Relaxed surfaces of Sr2Al3O6 (I-43m)

Miller indices refer to the conventional cell with roughly a = 9.2 Å. A slab's termination, or an adsorbate's site, needn't be the most stable one. Unless it was free, the lattice is the bulk crystal's, which may come from another functional.

A (110) slab (12 Al, 24 O and 8 Sr atoms), relaxed in r2SCAN with the first 17 atoms held:
44
Lattice="8.0784 0 0 -2.6928 7.6164 0 0 0 26.943" pbc="T T F"
Al 4.039 2.856 10.998
Al 1.346 4.76 10.998
Sr 3.14 0 12.647
O 4.1 2.282 12.647
Sr -1.047 2.961 12.647
O 0.785 4.626 12.647
Al 4.039 2.856 14.296
Al 1.346 4.76 14.296
O 5.636 3.485 14.623
O 1.407 6.476 14.623
O 2.943 4.163 14.677
O 3.477 1.495 15.237
O 0.251 3.777 15.237
Sr 4.339 6.136 15.211
Al 4.039 0 15.945
Al -1.346 3.808 15.945
Sr 1.646 2.328 16.679
O 0.313 0.443 7.361
Al 6.942 0.954 8.138
Al -1.415 6.863 8.138
O 6.805 2.63 8.158
O 0.212 7.292 8.158
O 6.015 5.388 8.675
O 3.075 7.467 8.675
Sr 1.649 2.332 8.789
Al 6.655 3.89 9.331
Al 1.449 7.571 9.331
O 3.647 1.492 10.012
O 0.191 3.936 10.012
Sr 4.284 6.059 10.367
O 2.854 4.036 10.548
O 5.583 3.649 10.727
O 1.579 6.48 10.727
O 6.154 5.303 16.653
O 2.949 7.57 16.653
O 6.929 2.633 17.213
O 0.173 7.41 17.213
O 0.205 0.29 17.543
Al 6.656 0.95 17.734
Al -1.324 6.592 17.734
O 5.767 1.162 19.218
Sr 6.068 3.702 19.195
O -0.827 5.824 19.218
Sr 1.468 6.955 19.195

A (110) slab (12 Al, 24 O and 8 Sr atoms), relaxed in r2SCAN with the first 18 atoms held:
44
Lattice="8.0784 0 0 -2.6928 7.6164 0 0 0 28.592" pbc="T T F"
O 3.477 1.495 11.706
O 0.251 3.777 11.706
O 5.636 3.485 12.32
O 2.943 4.163 12.266
O 1.407 6.476 12.32
Al 4.039 2.856 12.647
Al 1.346 4.76 12.647
Sr 3.14 0 14.296
O 4.1 2.282 14.296
Sr -1.047 2.961 14.296
O 0.785 4.626 14.296
Al 4.039 2.856 15.945
Al 1.346 4.76 15.945
O 5.636 3.485 16.272
O 2.943 4.163 16.326
O 1.407 6.476 16.272
O 3.477 1.495 16.886
O 0.251 3.777 16.886
O 6.002 0.7 7.575
Sr 1.671 6.938 7.786
Al 6.641 0.864 9.145
Al -1.366 6.508 9.289
O 0.099 0.069 9.583
O 0.121 7.347 9.695
O 6.984 2.4 9.869
O 2.824 7.453 10.136
O 6.195 5.19 10.26
Sr 1.349 1.999 10.46
Al 6.737 3.698 10.96
Al 1.309 7.605 10.986
Sr 4.324 6.088 11.549
Sr 4.298 6.106 17.043
Al 6.734 3.769 17.606
Al 1.241 7.584 17.631
Sr 1.435 1.938 18.132
O 2.828 7.57 18.332
O 6.085 5.146 18.456
O -0.065 7.384 18.723
O 6.886 2.563 18.897
O 0.032 0.116 19.009
Al 6.591 0.882 19.303
Al -1.399 6.549 19.447
Sr 5.984 3.888 20.806
O -1.341 5.892 21.017

A (310) slab (24 Al, 48 O and 16 Sr atoms), relaxed in r2SCAN with the first 34 atoms held:
88
Lattice="9.3281 0 0 -4.6641 14.7491 0 0 0 27.7243" pbc="T T F"
O 3.229 2.974 11.558
O 0.434 12.707 11.857
O 4.23 7.715 12.083
Al 4.664 3.687 12.253
Al 0 11.062 12.253
Sr 2.851 12.946 12.334
O 6.1 2.699 12.382
O 7.893 0.609 12.74
O 1.435 1.433 13.015
O 1.435 10.366 12.966
O -1.435 11.19 13.241
O 6.1 9.1 13.6
Sr -1.813 13.602 13.647
Al 0 0.737 13.728
Al 4.664 8.112 13.728
O 4.23 4.084 13.898
Sr 1.813 3.606 14.137
O -4.23 13.841 14.125
O 3.229 8.825 14.423
Al -2.332 10.324 14.466
Al 2.332 10.324 14.466
O 3.229 11.823 14.508
Sr 6.477 2.293 14.794
O 5.098 6.808 14.806
O -0.434 1.816 15.033
Al 4.664 5.162 15.203
Al 4.664 12.537 15.203
Sr -1.813 7.046 15.284
O -3.229 11.549 15.331
O -1.435 9.458 15.69
O 6.1 4.467 15.916
O 1.435 10.282 15.965
O 3.229 5.291 16.191
Sr 2.851 7.703 16.597
O 1.522 6.01 7.808
Al 0.005 5.293 8.04
O 8.947 0.579 8.331
O -1.52 5.972 8.356
Al 2.487 7.303 8.523
Al 6.714 7.38 8.525
Sr 2.156 14.288 8.486
O 0.225 3.684 8.563
O -1.651 8.851 8.652
O -0.343 13.758 9.021
Sr -2.816 14.16 9.041
Al -0.093 2.033 9.227
O 1.38 8.528 9.196
Al -0.171 9.188 9.391
Sr 2.579 4.107 9.516
O 1.498 1.717 9.976
O 3.065 6.516 9.994
O 6.147 7.217 10.184
O 7.945 2.411 10.36
O 6.158 0.187 10.701
Sr 7.411 4.759 10.654
Al -0.019 14.003 10.708
Al 4.623 6.609 10.797
O -0.394 9.931 10.925
O 5.05 4.957 11.139
Sr -2.921 9.523 11.166
O -1.481 14.717 11.418
Al 2.321 1.489 11.511
Al 7.017 1.477 11.507
Sr 1.881 8.244 11.753
O 1.159 3.472 16.498
Al -0.077 2.249 16.698
Al -0.041 9.785 16.74
O 4.313 12.859 16.866
O 0.367 8.113 17.245
O 7.745 2.881 17.34
Al 2.253 4.46 17.418
Sr 1.764 12.466 17.371
Al 6.922 4.41 17.469
O -1.41 5.879 17.486
Sr -2.56 11.672 17.705
O 0.293 0.969 17.822
Al 0.084 6.567 17.867
O -0.305 11.061 17.87
O 1.559 5.859 18.225
Al 4.597 13.985 18.197
Sr 2.73 0.787 18.55
O 3.03 3.428 18.566
O 5.904 4.299 18.87
O -3.183 13.554 18.895
O 3.001 13.935 18.918
Al 4.622 3.224 19.093
Sr 7.219 1.383 19.257
O 4.878 1.629 19.574

A (211) slab (18 Al, 36 O and 12 Sr atoms), relaxed in r2SCAN with the first 24 atoms held:
66
Lattice="8.0784 0 0 0 13.192 0 0 0 26.8709" pbc="T T F"
O 4.1 6.596 11.508
Sr 1.646 2.564 11.555
Sr 1.646 10.628 11.555
O 6.792 1.976 11.894
O 6.792 11.216 11.894
Al 4.039 4.947 12.083
Al 4.039 8.245 12.083
Sr 7.032 6.596 12.187
O 5.636 4.62 12.712
O 5.636 8.572 12.712
Sr 5.833 0 13.035
Al 6.732 3.298 13.035
O 0.251 4.006 13.004
O 0.251 9.186 13.004
Al 6.732 9.894 13.035
O 2.943 4.566 13.389
O 2.943 8.626 13.389
O 0.785 6.596 13.852
Al 1.346 4.947 13.987
Al 1.346 8.245 13.987
O 6.17 2.59 14.53
O 6.17 10.602 14.53
Sr 4.339 4.032 15.363
Sr 4.339 9.16 15.363
O 1.191 13.048 7.731
Sr 6.787 9.069 8.006
O 3.818 4.633 8.085
O 4.547 8.495 8.235
Al 1.275 11.37 8.196
Sr 4.369 0.021 8.642
Al 1.28 1.321 8.551
O 2.888 11.125 8.813
O 2.816 1.913 8.922
Sr 3.361 6.581 9.017
Al 3.955 3.324 9.145
O 5.388 2.326 9.197
Al 4.045 9.847 9.201
O 5.544 10.789 9.19
O 0.184 10.94 9.526
O 0.175 2.065 9.581
O 6.278 0.002 10.137
Al 6.648 1.709 10.168
Al 6.747 11.542 10.187
O 3.498 3.902 10.785
O 3.494 9.272 10.772
O 6.892 13.183 15.361
O 1.624 4.631 15.669
O 1.559 8.536 15.685
Al 6.833 1.693 15.908
Al 6.708 11.531 15.91
Sr 1.526 13.11 16.126
O 0.389 2.033 16.362
O 0.156 11.096 16.671
Al 1.301 9.734 16.924
O 2.85 10.584 16.9
O 2.962 2.656 16.99
Al 1.324 3.425 16.96
O 5.653 1.998 17.141
O 5.547 11.078 17.147
Sr 0.825 6.5 17.297
Al 4.095 1.511 17.493
O 3.501 13.129 17.718
Al 3.995 11.436 17.913
O 0.804 4.438 18.218
O 0.594 8.843 18.241
Sr 7.002 10.21 18.887

A (321) slab (30 Al, 60 O and 20 Sr atoms), relaxed in r2SCAN with the first 53 atoms held:
110
Lattice="8.0784 0 0 -2.6928 20.1511 0 0 0 29.9244" pbc="T T F"
Sr 4.339 10.955 11.142
O 2.943 12.797 12.031
Sr -1.047 20.07 12.252
O 5.636 13.344 12.434
O 4.1 19.428 12.474
Al 6.732 8.996 12.598
Al 4.039 14.034 12.598
O 3.477 6.579 12.686
O 0.251 12.722 12.707
O 6.17 10.641 12.778
O 4.1 3.887 12.969
Al 4.039 2.159 13.221
Al -1.346 12.235 13.221
Sr 3.14 17.272 13.221
Sr 7.032 3.759 13.635
Al 6.732 0.36 13.845
O 5.636 1.719 13.777
Al 4.039 5.398 13.845
Sr 1.646 7.838 13.776
O 0.251 1.061 13.948
O 6.792 8.351 14.221
O 3.477 14.446 14.2
O 2.943 1.538 14.432
O 5.636 5.6 14.524
Sr 1.646 12.873 14.745
O 0.251 6.148 14.927
O -1.286 12.231 14.968
Al 1.346 1.799 15.091
Al 6.732 6.837 15.091
O 2.943 5.525 15.2
O 3.477 19.533 15.179
O 0.785 3.444 15.271
O 4.1 16.841 15.462
Al 1.346 5.038 15.714
Sr 5.833 10.076 15.714
Al 4.039 15.113 15.714
Sr -1.047 16.713 16.129
Sr 4.339 0.641 16.269
Al -1.346 13.314 16.338
O 5.636 14.673 16.27
Al 4.039 18.352 16.338
O 0.251 14.015 16.441
O 1.407 1.154 16.714
O 6.17 7.25 16.693
O 2.943 14.492 16.925
O -2.442 18.554 17.017
Sr 4.339 5.676 17.238
O 0.251 19.102 17.42
O 1.407 5.035 17.461
Al 1.346 14.753 17.584
Al -1.346 19.791 17.584
O 6.17 12.336 17.672
O 2.943 18.479 17.693
O -0.899 18.548 7.95
O 0.405 1.202 8.237
Sr 1.618 18.542 8.684
Al -1.295 20.104 8.731
O 2.708 15.694 8.926
Sr 6.842 2.538 8.963
Al -1.439 17.561 9.256
O 2.984 0.213 9.454
O 4.574 2.801 9.542
O 5.574 16.243 9.508
Al 1.194 15.435 9.594
O 0.11 16.757 9.755
O 5.76 0.328 9.892
O 3.848 6.53 9.915
Al 3.934 16.246 10.052
O -2.214 19.076 10.143
Al 4.215 1.246 10.172
O 1.411 11.198 10.427
O 0.689 14.048 10.392
O 3.28 17.821 10.429
Sr 3.3 4.491 10.601
Al 4.109 19.327 10.713
Al 1.407 9.632 11.043
Al 4.057 7.539 11.257
O 2.937 8.989 11.317
Al 1.318 12.69 11.329
O 5.532 8.432 11.503
Sr -1.25 15.226 11.515
O 4.069 15.5 11.653
O 3.572 1.3 11.797
O 0.279 8.845 11.999
O 0.756 16.389 17.844
O -1.271 9.658 18.048
Al 6.752 7.898 18.229
Sr 0.45 2.589 18.344
Al 1.366 18.002 18.316
O 0.317 7.526 18.687
Sr 4.062 13.268 18.731
Al 1.275 6.098 18.815
Sr 1.421 9.732 18.9
Al 6.56 11.169 18.896
O 0.535 0.243 19.044
O 2.915 6.605 19.152
O 1.526 14.044 19.161
O 5.56 7.312 19.341
Sr 4.201 18.826 19.654
Al 4.01 7.731 19.811
O -0.065 11.495 19.827
O 1.745 17.922 20.011
O 5.295 11.4 20.088
O 2.602 11.764 20.154
Al 1.141 12.735 20.276
O 3.381 9.193 20.366
Sr 0.72 15.871 20.632
Al 3.856 10.812 21.005
O 0.417 13.59 21.602
Sr -1.413 12.224 21.97

A (110) slab (24 Al, 48 O and 16 Sr atoms), relaxed in r2SCAN with the first 36 atoms held:
88
Lattice="8.0784 0 0 -2.6928 15.2328 0 0 0 28.592" pbc="T T F"
O 2.943 3.839 11.706
O 6.17 6.121 11.706
O 5.636 11.456 11.706
O 0.785 13.737 11.706
O 4.1 1.141 12.32
O 5.636 3.454 12.266
O 0.251 4.131 12.32
O -1.286 8.757 12.32
O 0.251 11.07 12.266
O 2.943 11.748 12.32
Al 4.039 2.856 12.647
Al 6.732 4.76 12.647
Al -1.346 10.473 12.647
Al 1.346 12.377 12.647
Sr 3.14 0 14.296
O 3.477 2.991 14.296
Sr 1.646 4.656 14.296
O 6.792 5.335 14.296
Sr 5.833 7.616 14.296
O 6.17 10.607 14.296
Sr 4.339 12.272 14.296
O 1.407 12.951 14.296
Al 4.039 2.856 15.945
Al 6.732 4.76 15.945
Al -1.346 10.473 15.945
Al 1.346 12.377 15.945
O 4.1 1.141 16.272
O 5.636 3.454 16.326
O 0.251 4.131 16.272
O -1.286 8.757 16.272
O 0.251 11.07 16.326
O 2.943 11.748 16.272
O 2.943 3.839 16.886
O 6.17 6.121 16.886
O 5.636 11.456 16.886
O 0.785 13.737 16.886
O 0.54 6.96 7.563
O 4.567 9.383 7.654
Sr -1.171 8.351 7.781
Sr 3.653 11.433 7.767
Al 1.216 6.753 9.107
Al 4.041 8.716 9.176
O 2.761 7.585 9.529
Al 4.329 14.499 9.624
O 2.772 0.161 9.725
Al 1.173 0.772 9.729
O 4.234 12.732 9.689
O 5.451 7.856 9.772
O 1.578 5.207 9.854
O 3.463 10.156 10.068
O 0.12 7.759 10.158
O 5.655 0.051 10.337
O 0.787 2.341 10.308
Sr 4.023 5.638 10.437
Sr -1.012 12.972 10.366
O -2.441 14.893 10.812
Al 4.022 0.02 10.938
Al 1.343 3.88 10.938
Al 6.682 7.618 10.991
Al 4.051 11.531 10.979
Sr 1.625 9.125 11.443
Sr 7.021 1.541 11.844
Sr 7.021 1.541 16.748
Sr 1.625 9.125 17.149
Al 6.682 7.618 17.601
Al 4.051 11.531 17.613
Al 4.022 0.02 17.654
Al 1.343 3.88 17.654
O -2.441 14.893 17.78
Sr 4.023 5.638 18.155
Sr -1.012 12.972 18.226
O 5.655 0.051 18.255
O 0.787 2.341 18.284
O 0.12 7.759 18.434
O 3.463 10.156 18.524
O 1.578 5.207 18.738
O 5.451 7.856 18.82
O 2.772 0.161 18.867
Al 1.173 0.772 18.862
O 4.234 12.732 18.903
Al 4.329 14.499 18.968
O 2.761 7.585 19.063
Al 4.041 8.716 19.416
Al 1.216 6.753 19.485
Sr -1.171 8.351 20.811
Sr 3.653 11.433 20.825
O 4.567 9.383 20.938
O 0.54 6.96 21.029
